Relaxed structures from a DFT study of interstitial W at the Frank partial of interstitial type in Si (Fd-3m)

They can include metastable forms and reference structures, such as a clean host or a free molecule. Learned potentials proposed many of the starting structures, and made any amorphous part.

The defect in the dipole's cell (Si624W, charge +1, net moment 1 μB), relaxed in r2SCAN:
625
Lattice="20.0514 -20.3168 -0.0005 20.2121 20.3168 -0.0013 0 0 15.3992" pbc="T T T"
Si 25.357 -12.392 0.02
Si 18.65 -9.756 0.017
Si 14.12 -9.16 0.006
Si 20.898 -9.009 0.039
Si 14.135 -6.766 0.044
Si 29.969 6.568 0.017
Si 25.537 6.811 0.011
Si 18.793 9.023 0.038
Si 21.041 9.773 0.015
Si 14.335 12.402 0.018
Si 25.371 -10.049 0.058
Si 27.656 -9.52 0.102
Si 27.652 -7.139 0.118
Si 20.919 -6.659 0.079
Si 29.917 -6.562 0.128
Si 23.197 -5.974 0.1
Si 16.37 -5.896 0.068
Si 23.236 -3.6 0.14
Si 16.381 -3.516 0.118
Si 11.801 -2.805 0.12
Si 18.658 -2.737 0.128
Si 27.897 2.709 0.113
Si 21.021 2.75 0.126
Si 23.294 3.544 0.1
Si 16.447 3.607 0.14
Si 23.312 5.921 0.062
Si 16.489 5.983 0.099
Si 9.774 6.563 0.131
Si 18.767 6.672 0.077
Si 12.038 7.145 0.119
Si 12.036 9.526 0.102
Si 14.32 10.058 0.058
Si 29.939 -4.168 0.17
Si 25.522 -2.899 0.169
Si 18.705 -0.365 0.192
Si 20.98 0.378 0.191
Si 14.161 2.898 0.167
Si 9.757 4.166 0.176
Si 25.503 -0.48 0.285
Si 14.174 0.477 0.28
Si 11.914 -0.29 0.425
Si 27.764 0.244 0.452
Si 31.397 1.338 1.441
Si 8.302 -1.339 1.471
Si 6.015 -1.137 1.596
Si 33.736 -1.113 1.65
Si 33.686 1.149 1.586
Si 19.752 -19.147 1.747
Si 35.847 -1.944 1.734
Si 5.956 1.125 1.655
Si 3.846 1.956 1.737
Si 37.818 1.981 1.727
Si 22.091 18.349 1.729
Si 19.944 19.159 1.747
Si 17.569 -15.994 1.834
Si 6.388 -4.769 1.839
Si 8.505 -3.635 1.84
Si 33.372 4.805 1.82
Si 22.131 16.008 1.833
Si 24.119 -16.061 1.868
Si 19.762 -15.202 1.853
Si 26.441 -13.251 1.944
Si 13.114 -13.195 1.867
Si 19.753 -12.871 1.897
Si 15.286 -12.22 1.888
Si 21.988 -12.144 1.919
Si 15.281 -9.865 1.926
Si 10.84 -9.511 1.893
Si 17.508 -9.012 1.947
Si 10.871 -7.147 1.889
Si 33.332 -4.731 1.894
Si 35.627 -4.244 1.866
Si 31.318 3.62 1.877
Si 6.363 4.74 1.897
W 28.811 4.719 1.919
Si 26.715 6.212 1.949
Si 28.748 7.373 1.896
Si 22.187 9.034 1.945
Si 28.912 9.729 1.896
Si 24.416 9.888 1.922
Si 17.704 12.157 1.917
Si 24.43 12.246 1.885
Si 19.938 12.885 1.895
Si 26.614 13.219 1.866
Si 13.251 13.26 1.943
Si 19.937 15.216 1.851
Si 28.739 -10.439 2.031
Si 22.009 -9.809 1.961
Si 24.284 -9.184 1.986
Si 31 -7.493 2.039
Si 24.304 -6.821 2.022
Si 17.52 -6.651 1.989
Si 26.585 -6.207 2.047
Si 12.99 -6.006 1.972
Si 19.782 -5.879 2.008
Si 12.973 -3.577 2.036
Si 26.688 3.442 2.038
Si 19.875 3.534 2.049
Si 19.907 5.897 2.006
Si 13.104 6.21 2.047
Si 22.166 6.673 1.986
Si 15.383 6.83 2.021
Si 8.693 7.498 2.042
Si 15.406 9.193 1.985
Si 17.681 9.822 1.96
Si 10.954 10.445 2.031
Si 26.62 -3.802 2.083
Si 19.81 -3.515 2.05
Si 28.904 -3.18 2.134
Si 22.099 -2.786 2.068
Si 15.232 -2.727 2.051
Si 22.115 -0.407 2.126
Si 17.569 0.426 2.125
Si 17.589 2.802 2.068
Si 24.399 2.76 2.054
Si 10.79 3.159 2.136
Si 13.068 3.803 2.083
Si 15.304 -0.334 2.178
Si 24.384 0.349 2.181
Si 28.828 -0.755 2.422
Si 10.878 0.721 2.425
Si 8.829 -0.069 3.334
Si 30.864 0.084 3.313
Si 5.039 -1.929 3.543
Si 34.658 1.941 3.537
Si 32.535 -1.584 3.572
Si 2.884 -1.16 3.645
Si 36.812 1.172 3.641
Si 7.155 1.595 3.574
Si 20.763 -18.343 3.677
Si 36.846 -1.141 3.658
Si 2.849 1.154 3.661
Si 18.932 18.355 3.676
Si 20.835 -16.001 3.774
Si 23.051 -15.262 3.796
Si 16.482 -15.225 3.77
Si 16.435 -12.904 3.813
Si 23.077 -12.948 3.841
Si 18.647 -12.096 3.828
Si 11.957 -10.226 3.813
Si 9.71 -6.532 3.808
Si 5.183 -4.219 3.755
Si 9.729 -4.142 3.79
Si 32.248 -3.872 3.815
Si 7.445 3.881 3.819
Si 30.059 4.075 3.847
Si 34.53 4.23 3.752
Si 29.958 6.577 3.762
Si 32.109 7.719 3.76
Si 27.726 10.254 3.835
Si 21.049 12.113 3.824
Si 27.787 12.624 3.8
Si 23.262 12.92 3.806
Si 16.614 12.961 3.84
Si 23.227 15.241 3.764
Si 16.645 15.275 3.795
Si 18.861 16.013 3.772
Si 25.357 -12.392 3.87
Si 25.371 -10.049 3.909
Si 18.65 -9.756 3.869
Si 14.12 -9.161 3.852
Si 20.898 -9.009 3.89
Si 14.134 -6.767 3.893
Si 20.92 -6.658 3.93
Si 16.369 -5.897 3.918
Si 23.308 5.917 3.919
Si 16.489 5.983 3.95
Si 18.767 6.672 3.929
Si 25.539 6.789 3.9
Si 18.793 9.023 3.888
Si 25.566 9.179 3.853
Si 21.041 9.773 3.868
Si 14.32 10.059 3.908
Si 14.335 12.402 3.869
Si 27.656 -9.52 3.953
Si 27.652 -7.139 3.969
Si 29.918 -6.564 3.982
Si 23.199 -5.973 3.95
Si 29.939 -4.17 4.029
Si 23.238 -3.598 3.991
Si 16.38 -3.516 3.969
Si 25.525 -2.896 4.017
Si 11.801 -2.805 3.972
Si 18.657 -2.738 3.98
Si 18.703 -0.366 4.043
Si 20.977 0.377 4.045
Si 21.016 2.748 3.982
Si 27.887 2.725 3.963
Si 14.162 2.898 4.018
Si 23.286 3.541 3.99
Si 16.447 3.607 3.99
Si 9.756 4.166 4.027
Si 9.774 6.563 3.982
Si 12.038 7.145 3.969
Si 12.036 9.527 3.952
Si 25.508 -0.474 4.132
Si 14.174 0.477 4.13
Si 11.914 -0.29 4.276
Si 27.782 0.239 4.266
Si 8.302 -1.337 5.322
Si 31.387 1.355 5.306
Si 6.015 -1.138 5.447
Si 33.676 1.154 5.438
Si 33.735 -1.109 5.501
Si 5.956 1.124 5.505
Si 19.751 -19.147 5.597
Si 35.846 -1.941 5.583
Si 3.847 1.957 5.587
Si 37.817 1.981 5.578
Si 22.091 18.348 5.579
Si 19.944 19.159 5.596
Si 24.119 -16.061 5.719
Si 17.57 -15.995 5.688
Si 19.763 -15.202 5.705
Si 13.057 -13.195 5.706
Si 19.755 -12.871 5.749
Si 15.251 -12.225 5.731
Si 10.81 -9.577 5.739
Si 10.859 -7.195 5.738
Si 6.388 -4.766 5.69
Si 33.33 -4.728 5.744
Si 35.625 -4.241 5.716
Si 8.504 -3.632 5.692
Si 6.363 4.74 5.747
Si 33.326 4.8 5.682
Si 28.828 7.184 5.723
Si 28.895 9.578 5.737
Si 24.429 12.249 5.736
Si 19.939 12.885 5.746
Si 26.612 13.224 5.721
Si 19.937 15.216 5.702
Si 22.132 16.007 5.683
Si 26.44 -13.251 5.795
Si 21.989 -12.143 5.77
Si 15.272 -9.869 5.776
Si 22.009 -9.808 5.812
Si 24.285 -9.182 5.836
Si 17.502 -9.016 5.797
Si 17.517 -6.654 5.839
Si 12.978 -6.029 5.821
Si 31.219 3.651 5.778
Si 26.709 6.029 5.808
Si 22.166 6.673 5.842
Si 22.189 9.034 5.797
Si 15.407 9.193 5.835
Si 17.682 9.821 5.811
Si 24.417 9.893 5.776
Si 17.704 12.157 5.768
Si 13.251 13.262 5.793
Si 28.739 -10.439 5.881
Si 31 -7.494 5.892
Si 24.305 -6.819 5.872
Si 26.586 -6.203 5.897
Si 19.779 -5.881 5.858
Si 26.621 -3.796 5.934
Si 12.966 -3.592 5.886
Si 19.81 -3.517 5.9
Si 22.097 -2.788 5.919
Si 15.226 -2.734 5.901
Si 24.461 2.744 5.901
Si 17.586 2.8 5.919
Si 19.872 3.532 5.904
Si 26.724 3.597 5.859
Si 13.069 3.803 5.933
Si 19.906 5.896 5.858
Si 13.105 6.21 5.897
Si 15.384 6.83 5.872
Si 8.692 7.499 5.892
Si 10.954 10.444 5.882
Si 28.901 -3.163 5.986
Si 22.12 -0.412 5.975
Si 15.301 -0.339 6.028
Si 24.386 0.349 6.029
Si 17.566 0.424 5.976
Si 10.791 3.159 5.986
Si 28.819 -0.727 6.281
Si 10.878 0.721 6.275
Si 8.829 -0.068 7.185
Si 30.864 0.083 7.176
Si 5.04 -1.93 7.394
Si 32.537 -1.582 7.422
Si 7.156 1.596 7.424
Si 34.654 1.943 7.387
Si 20.763 -18.342 7.526
Si 2.885 -1.159 7.494
Si 36.845 -1.14 7.508
Si 2.849 1.154 7.511
Si 36.809 1.173 7.491
Si 18.931 18.356 7.525
Si 20.835 -16 7.625
Si 23.051 -15.262 7.647
Si 16.469 -15.224 7.615
Si 5.184 -4.22 7.608
Si 9.729 -4.152 7.638
Si 34.513 4.233 7.605
Si 32.113 7.722 7.646
Si 27.789 12.604 7.642
Si 23.227 15.241 7.615
Si 16.644 15.276 7.643
Si 18.86 16.014 7.621
Si 16.419 -12.903 7.655
Si 23.077 -12.948 7.693
Si 25.356 -12.391 7.721
Si 18.636 -12.098 7.674
Si 11.953 -10.23 7.669
Si 18.647 -9.757 7.719
Si 14.114 -9.163 7.704
Si 20.896 -9.01 7.739
Si 14.132 -6.771 7.743
Si 9.708 -6.544 7.653
Si 32.246 -3.869 7.665
Si 7.446 3.882 7.668
Si 29.936 4.171 7.677
Si 29.979 6.559 7.655
Si 25.558 6.777 7.734
Si 18.794 9.022 7.739
Si 25.578 9.171 7.697
Si 21.043 9.772 7.719
Si 27.741 10.234 7.664
Si 21.05 12.112 7.675
Si 14.335 12.403 7.718
Si 23.263 12.919 7.659
Si 16.614 12.962 7.689
Si 25.372 -10.048 7.759
Si 27.656 -9.519 7.802
Si 27.653 -7.137 7.819
Si 20.92 -6.659 7.779
Si 29.917 -6.558 7.831
Si 23.199 -5.972 7.8
Si 16.367 -5.898 7.768
Si 23.24 -3.596 7.84
Si 16.38 -3.518 7.819
Si 11.799 -2.811 7.82
Si 18.657 -2.738 7.829
Si 21.029 2.749 7.828
Si 27.879 2.814 7.81
Si 23.307 3.53 7.818
Si 16.446 3.606 7.842
Si 23.322 5.91 7.764
Si 16.489 5.982 7.8
Si 9.775 6.564 7.831
Si 18.767 6.671 7.78
Si 12.038 7.145 7.819
Si 12.036 9.526 7.803
Si 14.319 10.059 7.757
Si 29.936 -4.162 7.878
Si 25.526 -2.889 7.868
Si 18.706 -0.366 7.892
Si 20.981 0.377 7.893
Si 14.161 2.896 7.868
Si 9.757 4.166 7.876
Si 25.514 -0.467 7.98
Si 14.173 0.475 7.98
Si 11.914 -0.293 8.125
Si 27.774 0.297 8.122
Si 8.304 -1.341 9.171
Si 31.39 1.351 9.165
Si 6.016 -1.137 9.296
Si 33.678 1.152 9.291
Si 19.75 -19.145 9.446
Si 35.847 -1.943 9.434
Si 33.738 -1.11 9.352
Si 5.956 1.125 9.354
Si 3.847 1.956 9.436
Si 37.815 1.983 9.426
Si 22.09 18.351 9.428
Si 19.943 19.161 9.445
Si 17.56 -15.992 9.535
Si 6.391 -4.777 9.54
Si 8.506 -3.638 9.539
Si 33.303 4.786 9.537
Si 22.13 16.01 9.531
Si 24.122 -16.061 9.567
Si 19.756 -15.202 9.553
Si 26.442 -13.25 9.644
Si 13.073 -13.206 9.569
Si 19.745 -12.871 9.597
Si 15.257 -12.23 9.588
Si 21.983 -12.143 9.619
Si 15.27 -9.873 9.626
Si 10.806 -9.574 9.593
Si 17.499 -9.017 9.647
Si 10.855 -7.195 9.588
Si 33.33 -4.728 9.593
Si 35.625 -4.243 9.565
Si 31.189 3.644 9.553
Si 6.365 4.741 9.596
Si 28.827 7.209 9.593
Si 22.193 9.03 9.645
Si 28.886 9.588 9.593
Si 24.424 9.88 9.622
Si 17.704 12.157 9.616
Si 24.433 12.239 9.585
Si 19.938 12.886 9.594
Si 26.619 13.21 9.567
Si 13.25 13.262 9.642
Si 19.936 15.217 9.55
Si 28.739 -10.438 9.73
Si 22.008 -9.808 9.661
Si 24.284 -9.182 9.685
Si 31 -7.492 9.74
Si 24.305 -6.819 9.721
Si 17.516 -6.656 9.688
Si 26.585 -6.202 9.747
Si 12.976 -6.03 9.671
Si 19.779 -5.882 9.707
Si 12.966 -3.593 9.735
Si 19.809 -3.518 9.75
Si 19.879 3.53 9.75
Si 26.715 3.603 9.73
Si 19.912 5.894 9.707
Si 26.71 6.04 9.666
Si 13.104 6.21 9.747
Si 22.175 6.668 9.687
Si 15.383 6.83 9.721
Si 8.693 7.499 9.741
Si 15.406 9.193 9.684
Si 17.681 9.822 9.659
Si 10.953 10.446 9.731
Si 26.621 -3.795 9.783
Si 28.899 -3.152 9.835
Si 22.097 -2.789 9.768
Si 15.226 -2.735 9.75
Si 22.12 -0.412 9.825
Si 17.568 0.423 9.825
Si 24.458 2.745 9.75
Si 17.591 2.799 9.768
Si 10.79 3.159 9.836
Si 13.067 3.803 9.783
Si 15.302 -0.339 9.877
Si 24.385 0.35 9.878
Si 28.811 -0.714 10.123
Si 10.878 0.721 10.124
Si 8.828 -0.069 11.032
Si 30.862 0.077 11.023
Si 5.04 -1.93 11.242
Si 34.658 1.942 11.237
Si 32.538 -1.585 11.271
Si 2.884 -1.16 11.344
Si 36.813 1.173 11.34
Si 7.155 1.596 11.274
Si 20.764 -18.343 11.375
Si 36.847 -1.141 11.357
Si 2.849 1.153 11.36
Si 18.932 18.356 11.375
Si 20.838 -16 11.469
Si 23.053 -15.261 11.493
Si 16.466 -15.225 11.467
Si 16.418 -12.904 11.513
Si 23.077 -12.948 11.539
Si 18.635 -12.098 11.528
Si 11.953 -10.232 11.518
Si 9.708 -6.543 11.504
Si 5.184 -4.22 11.452
Si 9.729 -4.151 11.488
Si 32.247 -3.871 11.515
Si 7.445 3.881 11.518
Si 29.941 4.164 11.482
Si 34.508 4.232 11.451
Si 29.98 6.554 11.511
Si 32.112 7.72 11.499
Si 27.743 10.232 11.525
Si 21.049 12.113 11.522
Si 27.79 12.602 11.5
Si 23.261 12.923 11.5
Si 16.614 12.961 11.539
Si 23.226 15.243 11.46
Si 16.645 15.275 11.493
Si 18.861 16.013 11.471
Si 25.357 -12.391 11.569
Si 25.372 -10.048 11.608
Si 18.646 -9.758 11.568
Si 14.114 -9.163 11.554
Si 20.896 -9.01 11.589
Si 14.132 -6.771 11.592
Si 20.92 -6.659 11.629
Si 23.199 -5.972 11.649
Si 16.367 -5.898 11.617
Si 23.323 5.91 11.618
Si 16.489 5.982 11.648
Si 18.767 6.672 11.626
Si 25.56 6.777 11.591
Si 18.794 9.023 11.586
Si 25.579 9.172 11.554
Si 21.042 9.773 11.564
Si 14.319 10.059 11.607
Si 14.335 12.402 11.567
Si 27.656 -9.519 11.652
Si 27.653 -7.137 11.668
Si 29.917 -6.556 11.679
Si 29.935 -4.159 11.723
Si 23.24 -3.596 11.69
Si 16.38 -3.518 11.668
Si 25.526 -2.889 11.717
Si 11.799 -2.811 11.67
Si 18.657 -2.738 11.678
Si 18.706 -0.366 11.742
Si 20.982 0.377 11.742
Si 21.031 2.749 11.679
Si 27.88 2.816 11.671
Si 14.161 2.896 11.717
Si 23.309 3.53 11.67
Si 16.446 3.606 11.689
Si 9.757 4.166 11.726
Si 9.774 6.563 11.681
Si 12.038 7.145 11.668
Si 12.036 9.526 11.651
Si 25.514 -0.467 11.829
Si 14.173 0.475 11.829
Si 11.913 -0.293 11.975
Si 27.772 0.3 11.974
Si 8.302 -1.337 13.019
Si 31.394 1.342 13.012
Si 6.014 -1.137 13.145
Si 33.683 1.15 13.139
Si 33.739 -1.113 13.2
Si 5.955 1.125 13.203
Si 19.754 -19.147 13.295
Si 35.849 -1.944 13.282
Si 3.846 1.956 13.286
Si 37.82 1.981 13.276
Si 22.091 18.348 13.278
Si 19.944 19.158 13.296
Si 24.119 -16.061 13.417
Si 17.575 -15.995 13.376
Si 19.767 -15.201 13.398
Si 13.054 -13.199 13.433
Si 19.755 -12.871 13.444
Si 15.249 -12.227 13.445
Si 10.811 -9.578 13.445
Si 10.858 -7.196 13.438
Si 6.388 -4.766 13.388
Si 33.332 -4.732 13.441
Si 35.626 -4.244 13.415
Si 8.504 -3.631 13.387
Si 31.207 3.646 13.354
Si 6.363 4.74 13.446
Si 33.317 4.795 13.395
Si 24.427 12.255 13.429
Si 19.939 12.885 13.444
Si 26.612 13.225 13.411
Si 19.937 15.216 13.4
Si 22.132 16.007 13.381
Si 26.44 -13.251 13.493
Si 21.989 -12.143 13.467
Si 15.271 -9.87 13.476
Si 22.01 -9.808 13.51
Si 24.285 -9.182 13.535
Si 17.501 -9.016 13.496
Si 17.517 -6.654 13.538
Si 12.978 -6.029 13.521
Si 26.711 6.029 13.524
Si 22.167 6.675 13.532
Si 28.833 7.175 13.466
Si 22.189 9.036 13.492
Si 15.407 9.193 13.534
Si 28.897 9.571 13.451
Si 17.681 9.821 13.508
Si 24.414 9.902 13.463
Si 17.704 12.156 13.466
Si 13.251 13.259 13.491
Si 28.738 -10.439 13.58
Si 31 -7.493 13.587
Si 24.305 -6.819 13.571
Si 26.586 -6.203 13.596
Si 19.779 -5.881 13.557
Si 26.621 -3.796 13.632
Si 12.967 -3.592 13.585
Si 19.81 -3.518 13.599
Si 22.097 -2.789 13.617
Si 15.227 -2.734 13.6
Si 24.466 2.743 13.602
Si 17.588 2.8 13.616
Si 19.874 3.532 13.596
Si 26.729 3.595 13.603
Si 13.068 3.803 13.632
Si 19.907 5.896 13.554
Si 13.104 6.21 13.596
Si 15.384 6.83 13.57
Si 8.692 7.498 13.591
Si 10.953 10.445 13.579
Si 28.9 -3.156 13.684
Si 22.121 -0.412 13.675
Si 15.302 -0.339 13.727
Si 24.388 0.347 13.729
Si 17.567 0.424 13.674
Si 10.79 3.159 13.685
Si 28.81 -0.717 13.973
Si 10.878 0.721 13.973
Si 8.828 -0.068 14.883
Si 30.862 0.064 14.867
Si 5.039 -1.929 15.093
Si 32.539 -1.592 15.117
Si 7.155 1.596 15.123
Si 34.664 1.939 15.084
Si 20.763 -18.343 15.226
Si 2.884 -1.16 15.194
Si 36.847 -1.144 15.208
Si 2.849 1.154 15.21
Si 36.817 1.169 15.189
Si 18.933 18.354 15.225
Si 20.835 -16.001 15.321
Si 23.05 -15.262 15.345
Si 16.492 -15.223 15.306
Si 9.709 -6.531 15.349
Si 5.183 -4.219 15.304
Si 9.729 -4.141 15.335
Si 30.017 4.083 15.331
Si 34.545 4.229 15.287
Si 27.787 12.624 15.342
Si 23.227 15.241 15.313
Si 16.645 15.274 15.343
Si 18.862 16.012 15.321
Si 16.436 -12.902 15.353
Si 23.077 -12.949 15.39
Si 18.647 -12.096 15.373
Si 11.957 -10.224 15.374
Si 32.25 -3.877 15.364
Si 7.445 3.881 15.368
Si 32.108 7.724 15.384
Si 25.563 9.194 15.389
Si 27.729 10.253 15.352
Si 21.049 12.113 15.373
Si 23.262 12.92 15.355
Si 16.614 12.961 15.388
